Relaxed structures: amorphous Si20Ge13S67

A learned potential made each cell by melting and quenching, and set its density. DFT then relaxed only the atoms.

A cell of the glass (Ge10S53Si16), relaxed in r2SCAN-D3:
79
Lattice="13.7632 0 0 0 13.7632 0 0 0 13.7632" pbc="T T T"
S 1.029 11.338 0.185
S 3.039 6.573 0.366
Ge 4.094 13.465 0.389
S 8.539 3.332 0.631
S 11.689 11.603 0.57
Ge 9.596 12.32 0.602
S 7.897 10.86 0.748
Si 10.636 3.772 0.76
S 6.162 0.353 0.865
Si 4.799 5.582 1.035
S 6.519 6.743 1.51
S 3.462 9.77 1.602
S 11.049 5.606 1.784
S 11.787 2.446 1.952
Si 2.075 11.343 2.05
Ge 7.131 12.489 2.068
S 3.024 13.23 2.334
S 9.092 13.497 2.426
S 4.391 4.066 2.472
S 0.158 8.018 2.563
S 0.512 4.581 2.98
Si 12.125 4.263 3.069
S 5.957 11.791 3.832
S 0.99 11.293 3.878
Si 0.662 6.443 3.955
S 11.487 9.951 3.998
S 6.27 1.574 4.064
S 7.989 4.378 4.087
Si 13.587 9.496 4.055
Ge 3.976 4.949 4.49
S 2.734 6.776 4.516
Ge 9.74 5.936 4.791
S 11.517 4.28 5.052
Si 6.376 13.469 5.083
S 11.469 11.65 5.213
S 3.374 3.113 5.606
S 5.663 6.082 5.625
S 13.236 6.819 5.707
S 7.959 9.434 5.76
S 8.377 13.346 5.825
Si 5.254 2.074 5.87
S 0.428 8.698 5.951
Si 7.42 4.613 6.056
S 4.883 0.089 6.588
S 4.557 9.368 6.682
Ge 8.612 11.332 6.747
S 8.907 5.602 7.06
S 10.838 11.177 7.1
S 6.528 3.082 7.253
Si 6.592 9.41 7.405
Ge 4.737 7.302 7.499
S 7.228 11.12 8.502
Ge 1.55 1.366 8.553
S 6.572 7.667 8.66
S 2.976 6.607 8.755
S 13.048 0.898 8.922
S 5.015 1.272 10.31
S 2.041 13.308 10.341
S 1.872 2.857 10.421
S 3.786 5.837 10.463
Si 13.629 13.659 10.651
S 7.947 3.104 10.828
S 12.587 11.797 10.862
Si 3.074 1.335 11.169
S 2.449 9.088 11.77
Ge 6.262 2.114 12.084
Ge 3.842 7.405 12.17
S 5.908 8.241 12.247
S 8.693 6.236 12.339
S 11.062 3.846 12.429
Si 8.94 4.058 12.423
S 9.745 13.443 12.443
S 13.141 0.727 12.555
Si 11.797 12.826 12.563
S 4.3 11.806 12.669
S 5.511 4.768 12.923
Si 6.783 6.514 13.152
S 3.042 1.492 13.297
Si 2.865 10.406 13.402

A cell of the glass (Ge11S54Si16), relaxed in r2SCAN-D3:
81
Lattice="13.8778 0 0 0 13.8778 0 0 0 13.8778" pbc="T T T"
S 8.414 0.218 0.287
Si 10.31 10.568 0.528
S 6.834 3.311 0.819
S 4.383 5.892 0.895
Si 8.773 4.227 1.073
S 10.543 8.579 1.106
S 5.132 12.353 1.11
S 10.415 2.854 1.174
Ge 4.07 0.418 1.332
S 1.754 7.82 1.273
S 1.78 0.254 1.548
S 10.328 11.71 2.264
Si 3.141 6.688 2.421
S 7.608 9.337 2.615
Si 6.38 2.776 2.825
S 9.081 5.366 2.861
S 4.56 1.671 3.064
Ge 9.95 9.539 3.221
S 1.893 5.227 3.378
Ge 1.549 13.116 3.436
S 4.477 7.845 3.592
S 8.097 2.066 3.851
S 6.78 10.69 3.885
S 13.82 11.675 3.92
S 5.955 4.488 4.027
S 3.236 11.944 4.225
Si 8.078 4.163 4.357
S 0.437 0.853 4.981
Si 1.545 11.001 5.199
S 1.297 8.907 5.253
Si 2.263 4.785 5.414
S 7.685 7.543 5.523
Ge 3.378 8.13 5.471
Ge 6.634 9.545 5.782
S 3.26 2.938 5.934
S 0.286 4.227 6.088
S 8.757 4.583 6.282
Si 1.276 2.39 6.366
S 3.202 6.223 6.625
S 4.555 9.509 6.703
Ge 0.166 13.532 6.923
Ge 6.721 5.662 6.996
S 1.618 11.889 7.17
S 11.973 12.862 7.174
S 10.614 7.746 7.419
Si 8.493 8.105 7.506
S 7.916 10.168 7.505
S 0.835 1.383 8.179
S 13.333 9.858 8.556
S 7.471 6.903 8.86
Si 12.215 11.639 8.963
Ge 11.392 8.921 9.146
S 10.309 10.839 9.417
S 13.779 6.258 9.523
S 3.248 7.833 9.501
S 3.419 9.872 9.624
S 10.409 5.113 9.983
S 13.01 12.949 10.47
Si 12.065 6.142 10.821
Ge 1.427 7.36 10.757
S 9.673 13.248 11.138
S 11.421 8.123 11.225
S 6.46 12.607 11.422
S 9.718 2.456 11.651
Ge 2.946 9.994 11.776
S 0.86 9.181 11.91
Si 10.303 4.459 12.03
S 2.814 12.175 12.15
Si 11.561 12.812 12.069
S 2.2 5.855 12.206
S 12.294 5.033 12.626
Si 8.275 12.624 12.631
Ge 4.81 12.899 12.839
S 4.375 8.744 12.932
S 11.906 10.957 12.981
S 4.286 1.193 13.163
S 8.871 5.514 13.245
S 8.428 10.648 13.288
S 11.968 0.488 13.474
Si 10.053 1.448 13.494
Si 3.104 7.163 13.622

A cell of the glass (Ge10S53Si16), relaxed in r2SCAN-D3:
79
Lattice="13.7632 0 0 0 13.7632 0 0 0 13.7632" pbc="T T T"
S 6.097 7.656 0.139
S 11.163 1.609 0.207
Ge 11.886 13.273 0.564
S 3.159 5.166 0.771
Si 5.206 5.803 0.778
Ge 6.077 0.413 0.899
S 2.342 10.921 1.004
Si 9.412 0.859 1.161
S 12.627 10.154 1.18
S 4.495 1.833 1.574
S 9.996 12.602 1.573
S 13.707 13.411 1.844
Si 0.506 11.328 1.904
Si 7.086 7.362 2.009
S 9.024 6.447 2.125
S 5.744 5.92 2.833
S 6.714 13.224 2.817
S 9.048 2.123 2.854
S 7.562 9.162 3.055
S 11.774 5.072 3.31
S 0.64 7.451 3.368
Si 9.155 7.866 3.705
Si 7.475 1.147 3.908
S 11.072 8.778 3.877
S 0.604 10.995 4.016
S 3.586 8.88 4.09
Ge 12.403 7 4.23
Si 1.485 9.103 4.429
S 5.994 2.529 4.575
S 11.308 13.586 5.049
S 13.603 2.816 5.32
Si 12.092 4.335 5.301
S 8.559 7.029 5.601
S 8.08 0.395 5.806
S 8.356 10.674 6
S 11.882 11.904 6.098
S 10.482 3.249 6.218
Si 3.574 8.855 6.224
Ge 12.002 1.608 6.294
S 12.52 6.18 6.304
Si 6.343 1.487 6.4
S 1.47 9.045 6.561
Si 8.723 8.733 6.873
S 4.913 10.373 6.927
S 4.831 0.131 7.059
Si 10.07 11.1 7.168
S 4.349 7.209 7.361
S 10.666 9.128 7.702
S 6.513 2.807 8.063
Si 5.455 8.802 8.247
S 12.765 0.983 8.268
Ge 12.136 12.633 8.49
S 7.52 8.363 8.599
S 2.866 2.271 8.746
S 9.862 12.53 8.691
Ge 4.924 1.441 8.845
S 13.366 11.231 9.343
S 13.561 7.184 9.657
S 4.809 9.224 10.264
S 0.129 3.636 10.427
S 6.084 10.861 10.475
Ge 2.343 3.403 10.565
S 5.887 0.637 10.679
S 2.79 5.566 10.724
Si 0.635 5.654 10.883
S 2.68 12.332 11.252
Ge 4.803 12.528 11.269
Si 13.232 8.017 11.595
S 11.379 8.978 12.012
S 0.814 9.592 12.045
S 2.912 2.142 12.312
S 12.379 12.431 12.313
S 13.645 6.277 12.771
Si 12.771 10.391 12.824
S 6.034 4.33 13.201
S 7.826 1.082 13.481
S 5.141 12.4 13.598
Ge 4.126 3.331 13.71
Ge 2.671 12.975 13.651

A cell of the glass (Ge10S53Si16), relaxed in r2SCAN-D3:
79
Lattice="13.7632 0 0 0 13.7632 0 0 0 13.7632" pbc="T T T"
S 9.445 3.187 0.063
S 6.272 5.352 0.164
S 4.763 8.8 0.187
S 8.812 9.966 0.39
S 11.795 8.142 0.492
S 13.57 8.771 1.21
Si 9.141 1.517 1.26
Ge 8.343 11.958 1.253
S 0.677 2.633 1.441
Si 2.784 3.047 1.518
S 6.151 11.885 1.682
S 0.898 13.04 1.814
Ge 10.81 3.795 1.918
S 3.35 5.069 1.942
S 7.247 1.597 2.391
S 10.724 1.509 2.628
Si 1.233 1.127 2.837
S 13.029 9.88 2.924
S 3.309 1.624 3.036
S 2.973 10.482 3.048
S 8.933 4.711 3.342
Ge 0.912 11.358 3.263
S 8.965 12.102 3.396
Si 7.776 3.086 3.75
Si 6.877 11.725 3.666
S 13.729 1.391 4.541
S 6.514 9.787 4.521
S 6.003 3.604 4.868
Ge 3.1 9.288 4.941
S 4.331 7.432 4.958
S 5.834 12.905 5.108
S 2.241 4.687 5.271
S 1.187 8.248 5.42
S 0.338 11.671 5.391
S 9.078 2.436 5.627
Si 2.563 6.69 5.89
Si 0.496 13.703 6.011
Si 5.707 10.998 6.075
S 9.2 0.443 6.273
Si 7.166 3.244 6.585
S 3.722 10.534 6.697
S 2.393 0.345 6.851
Si 2.127 4.415 7.388
S 12.696 0.072 7.475
S 7.613 5.011 7.636
S 7.152 10.715 7.639
S 6.374 1.711 7.813
S 0.35 3.296 7.771
S 2.474 6.401 8.021
Ge 8.378 0.903 8.325
Si 1.847 1.86 8.287
S 3.523 3.153 8.392
S 9.637 2.458 9.312
Si 6.59 11.77 9.396
S 4.558 12.419 9.432
Ge 13.51 13.434 9.522
Ge 8.113 4.041 9.621
S 8.169 13.136 9.884
S 1.456 0.942 10.159
S 0.118 11.332 10.155
S 6.227 3.572 10.703
S 11.694 13.712 10.773
S 6.11 7.382 10.886
S 3.281 9.351 11.005
S 10.701 10.142 11.049
S 8.922 5.537 11.051
S 6.622 10.643 11.204
Si 4.558 11.185 11.197
Si 12.128 11.696 11.351
Ge 6.791 5.458 11.763
Si 4.455 7.846 12.129
S 3.203 6.082 12.217
S 3.743 12.16 12.82
Ge 10.867 9.999 13.288
S 3.713 2.87 13.364
Ge 2.78 10.089 13.463
S 12.309 11.665 13.485
Si 4.181 4.928 13.739
S 8.949 13.599 13.688

A cell of the glass (Ge11S54Si16), relaxed in r2SCAN-D3:
81
Lattice="13.8778 0 0 0 13.8778 0 0 0 13.8778" pbc="T T T"
S 3.428 0.939 0.131
Ge 1.323 1.115 0.604
S 11.285 0.524 0.695
S 0.673 12.883 0.794
S 3.279 4.35 0.87
S 10.127 6.515 1
S 11.624 11.195 1.072
S 6.976 8.08 1.275
Si 12.582 13.03 1.648
S 7.207 4.585 1.693
S 0.243 2.559 1.838
Si 8.195 6.444 1.902
S 3.589 10.799 2.768
S 2.868 7.365 3.386
S 0.118 9.676 3.403
S 13.354 6.324 3.476
S 12.592 13.409 3.747
S 2.267 0.917 3.919
S 8.802 6.928 3.875
Ge 1.761 11.037 4.034
Si 0.892 7.791 4.089
Si 3.847 9.132 4.091
S 5.884 8.774 4.484
Ge 0.799 13.256 4.532
S 6.037 4.654 4.737
Ge 7.886 5.652 5.458
Si 12.965 6.377 5.59
S 2.69 4.06 5.694
S 2.76 9.94 5.814
Ge 2.761 1.862 5.908
S 9.36 4.129 6.14
S 4.786 1.005 6.245
S 11.148 7.304 6.213
S 0.717 7.571 6.202
S 12.75 4.479 6.518
Ge 4.653 4.797 6.473
Ge 5.813 8.105 6.647
Ge 4.733 11.424 6.627
S 0.606 13.317 6.759
Si 10.869 5.368 7.026
S 4.03 6.836 7.074
S 1.006 1.405 7.203
S 7.64 6.989 7.201
S 7.719 1.135 7.7
Si 5.707 1.8 8.002
S 5.71 9.794 7.989
S 5.32 3.853 8.375
S 3.465 12.264 8.395
S 0.43 10.567 8.86
S 10.426 5.412 9.111
S 13.834 6.729 9.49
Si 2.465 10.853 9.558
Si 7.396 0.358 9.66
S 5.349 0.897 9.894
S 3.124 8.848 9.967
S 11.412 8.879 9.998
S 7.804 12.152 9.979
Si 11.779 6.774 10.06
Ge 13.653 8.886 10.164
S 8.745 1.174 11.081
Si 9.027 12.98 11.512
S 2.922 3.511 11.553
S 2.523 11.634 11.552
S 11.089 12.443 11.591
Si 2.474 9.532 11.879
S 8.63 7.998 12.004
S 11.724 6.151 12.117
S 8.862 4.427 12.297
S 0.476 8.914 12.318
S 5.639 6.111 12.481
S 5.577 9.536 12.52
Si 9.716 6.312 12.802
Si 6.76 7.822 13.048
S 5.995 2.544 13.053
Ge 1.697 4.815 13.069
Si 3.9 2.962 13.32
Ge 6.913 4.518 13.354
S 3.795 8.904 13.439
S 8.494 12.448 13.522
S 0.071 2.759 13.572
Si 10.611 12.568 13.675

A cell of the glass (Ge10S54Si16), relaxed in r2SCAN-D3:
80
Lattice="13.8229 0 0 0 13.8229 0 0 0 13.8229" pbc="T T T"
S 8.087 4.394 0.184
S 1.874 10.043 0.202
S 2.597 11.986 0.287
S 7.61 7.931 0.676
S 13.682 3.846 0.821
Si 0.961 5.645 1.342
S 3.036 5.122 1.682
S 13.178 12.111 1.824
Ge 1.462 12.812 2.011
S 1.823 1.194 2.133
S 2.092 9.204 2.063
Ge 13.587 8.872 2.293
S 13.79 6.51 2.919
S 11.024 0.808 3.031
Si 12.097 12.849 3.515
S 5.053 0.976 3.695
Si 2.937 0.587 3.831
S 10.305 8.263 3.924
S 10.542 11.465 3.937
S 2.501 12.329 3.926
S 13.097 3.465 4.338
S 9.669 4.809 4.413
S 13.52 9.583 4.662
Ge 12.109 1.539 4.829
Si 11.477 9.776 4.879
S 13.25 13.503 5.211
Si 11.435 4.167 5.476
Ge 10.138 6.694 5.451
S 2.529 1.7 5.618
Si 4.654 1.559 5.687
S 5.687 3.372 6.208
S 10.905 2.372 6.52
S 11.956 5.957 6.517
S 8.509 7.288 6.876
S 5.282 13.735 6.901
S 2.656 5.145 7.046
S 11.217 9.972 7.055
S 3.799 8.649 7.491
Si 4.394 4.111 7.734
Ge 9.683 8.744 8.047
Si 3.482 6.69 8.274
S 0.706 10.21 8.347
Ge 5.403 1.019 8.798
S 5.338 5.73 8.758
S 3.774 2.525 9.025
Si 2.426 9.17 9.048
S 7.476 1.782 9.121
S 7.95 9.8 9.071
S 1.58 13.611 9.342
S 10.931 7.507 9.516
S 12.023 1.038 9.847
S 2.118 7.204 9.837
Si 1.256 11.568 9.9
S 3.055 10.586 10.521
S 5.408 13.4 10.514
S 9.703 3.705 10.63
S 9.019 12.87 10.682
Si 7.343 0.426 10.76
Ge 13.796 0.158 10.856
Si 8.472 10.83 10.876
S 13.341 4.112 11.144
Ge 11.628 2.716 11.251
S 7.935 7.215 11.292
Si 10.061 8.002 11.332
S 13.534 11.823 11.358
S 10.175 10.035 11.891
S 6.759 10.614 12.172
S 2.695 3.606 12.326
S 4.708 8.085 12.324
S 4.809 6.01 12.424
S 7.303 1.45 12.641
Ge 9.012 2.876 12.576
Si 6.742 8.545 12.647
S 0.409 1.103 12.831
Si 0.639 3.249 12.757
S 10.837 6.778 12.904
S 10.938 2.03 13.267
S 1.295 6.711 13.283
Si 2.983 5.434 13.416
Ge 8.705 6.364 13.355
